Relaxed structures from a DFT study of B on C's site next to B on Si's site in SiC (P63mc); 4H polytype, on the hexagonal site of Si and the quasi-cubic site of C

They can include metastable forms, forms that only their symmetry keeps from distorting, and reference structures, such as a clean host or a free molecule. Many lattices were held, and may come from another functional. Learned potentials proposed many of the starting structures, and made any amorphous part.

A supercell with the defect (2 B, 79 C and 79 Si atoms, charge -1, net moment 1 μB), relaxed in HSE06:
160
Lattice="-6.1558 10.6622 0 7.6948 -2.6655 -10.0772 -12.3116 -5.3311 0" pbc="T T T"
Si -0.01 -5.335 -10.074
Si -7.691 -2.669 -10.075
Si 4.621 -2.662 -10.075
Si -9.238 0.009 -10.073
Si 3.088 -0.002 -10.072
Si -7.699 2.67 -10.076
Si 0.003 5.34 -10.075
Si -6.129 -5.348 -10.043
Si -3.104 -5.349 -10.041
C -7.683 -2.677 -8.186
C -4.616 -2.664 -8.191
C -1.553 -2.673 -8.189
C 1.521 -2.667 -8.187
C 4.576 -2.666 -8.186
C -9.225 -0.005 -8.184
C -6.15 0.001 -8.188
C -3.075 0 -8.191
C 0.005 -0.001 -8.19
C 3.102 -0.002 -8.183
B -10.774 2.735 -8.161
C -7.655 2.666 -8.186
C -4.604 2.665 -8.19
C -1.536 2.664 -8.191
C 1.544 2.671 -8.186
C -6.181 5.328 -8.184
C -3.09 5.331 -8.188
C -0.01 5.328 -8.186
C -6.049 -5.381 -8.14
C -3.182 -5.378 -8.138
Si -6.138 -3.576 -7.556
Si -3.097 -3.576 -7.558
Si -0.015 -3.558 -7.56
Si -7.689 -0.893 -7.556
Si -4.616 -0.892 -7.562
Si -1.54 -0.894 -7.561
Si 1.549 -0.89 -7.56
Si 4.663 -0.897 -7.553
Si -6.141 1.781 -7.558
Si -3.072 1.777 -7.561
Si 0.004 1.779 -7.562
Si 3.084 1.775 -7.559
Si -7.743 4.435 -7.551
Si -4.631 4.441 -7.559
Si -1.544 4.444 -7.561
Si 1.538 4.457 -7.558
Si -3.096 7.111 -7.559
B -4.613 -5.997 -7.477
Si -9.199 1.798 -7.534
Si -0.034 7.127 -7.538
C -10.772 4.472 -5.786
C -7.695 -6.224 -5.66
C -9.234 -3.553 -5.664
C -6.158 -3.551 -5.662
C -3.08 -3.55 -5.664
C -10.774 -0.881 -5.661
C -7.693 -0.89 -5.661
C -4.618 -0.89 -5.666
C -1.539 -0.887 -5.666
C 1.539 -0.888 -5.665
C -6.149 1.777 -5.659
C -3.076 1.777 -5.664
C 0.001 1.78 -5.667
C -7.696 4.438 -5.656
C -4.621 4.442 -5.661
C -1.544 4.443 -5.665
C -6.162 7.108 -5.663
C -3.087 7.107 -5.661
C -12.338 1.77 -5.637
C -9.209 1.769 -5.634
Si -6.14 -5.34 -5.069
Si -10.773 2.689 -5.107
Si -9.25 5.324 -5.068
Si -10.772 -2.658 -5.044
Si -7.693 -2.666 -5.039
Si -4.618 -2.667 -5.041
Si -1.544 -2.665 -5.043
Si -9.229 0.003 -5.032
Si -6.154 0 -5.04
Si -3.079 0 -5.044
Si 0.001 0.003 -5.043
Si 3.084 -0.002 -5.045
Si -7.688 2.665 -5.028
Si -4.613 2.667 -5.036
Si -1.537 2.67 -5.044
Si -6.162 5.33 -5.04
Si -3.081 5.331 -5.039
Si -0.006 5.336 -5.034
Si -4.621 7.997 -5.041
Si -1.545 7.995 -5.03
C -9.231 -5.332 -3.158
C -10.774 -2.662 -3.159
C -3.082 -0.001 -3.158
C 0 0.003 -3.156
C -10.772 2.678 -3.182
C -1.537 2.67 -3.158
C -12.306 5.329 -3.165
C -9.238 5.329 -3.164
C -7.698 7.997 -3.154
C -4.618 7.997 -3.152
C -7.699 -2.666 -3.147
C -4.619 -2.665 -3.149
C -12.313 -0.002 -3.145
C -9.234 -0.005 -3.141
C -6.156 -0.001 -3.148
C -13.857 2.667 -3.141
C -7.687 2.667 -3.139
C -4.611 2.667 -3.144
C -6.155 5.332 -3.148
C -3.078 5.329 -3.145
Si -10.765 -4.436 -2.53
Si -7.69 -4.446 -2.527
Si -12.309 -1.779 -2.516
Si -9.241 -1.781 -2.508
Si -6.158 -1.778 -2.518
Si -3.078 -1.775 -2.52
Si -13.85 0.89 -2.517
Si -10.773 0.899 -2.534
Si -7.695 0.888 -2.517
Si -4.616 0.888 -2.518
Si -1.543 0.895 -2.529
Si -15.391 3.558 -2.517
Si -12.307 3.555 -2.532
Si -9.236 3.556 -2.531
Si -6.15 3.556 -2.513
Si -3.068 3.552 -2.508
Si -10.772 6.217 -2.528
Si -7.698 6.22 -2.526
Si -4.616 6.222 -2.517
Si -6.157 8.887 -2.522
C -10.758 -4.432 -0.653
C -1.553 0.899 -0.654
C -12.31 -1.777 -0.623
C -9.248 -1.784 -0.605
C -6.161 -1.778 -0.621
C -13.849 0.89 -0.621
C -10.773 0.894 -0.631
C -7.697 0.887 -0.621
C -4.619 0.888 -0.622
C -3.061 3.549 -0.605
C -15.39 3.558 -0.621
C -12.308 3.555 -0.629
C -9.231 3.555 -0.629
C -6.148 3.556 -0.617
C -13.846 6.218 -0.628
C -10.77 6.221 -0.628
C -7.693 6.222 -0.627
C -4.612 6.222 -0.62
C -9.235 8.888 -0.624
C -6.155 8.885 -0.635
Si -12.312 -5.304 -0.019
Si -12.311 -0.003 -0.005
Si -9.241 -0.004 -0.002
Si -6.159 -0.001 0
Si -13.851 2.668 -0.003
Si -10.772 2.666 -0.006
Si -7.693 2.665 -0.004
Si -12.31 5.331 -0.005
Si -9.232 5.332 -0.006
Si -6.153 5.335 0
Si -10.775 7.997 -0.002
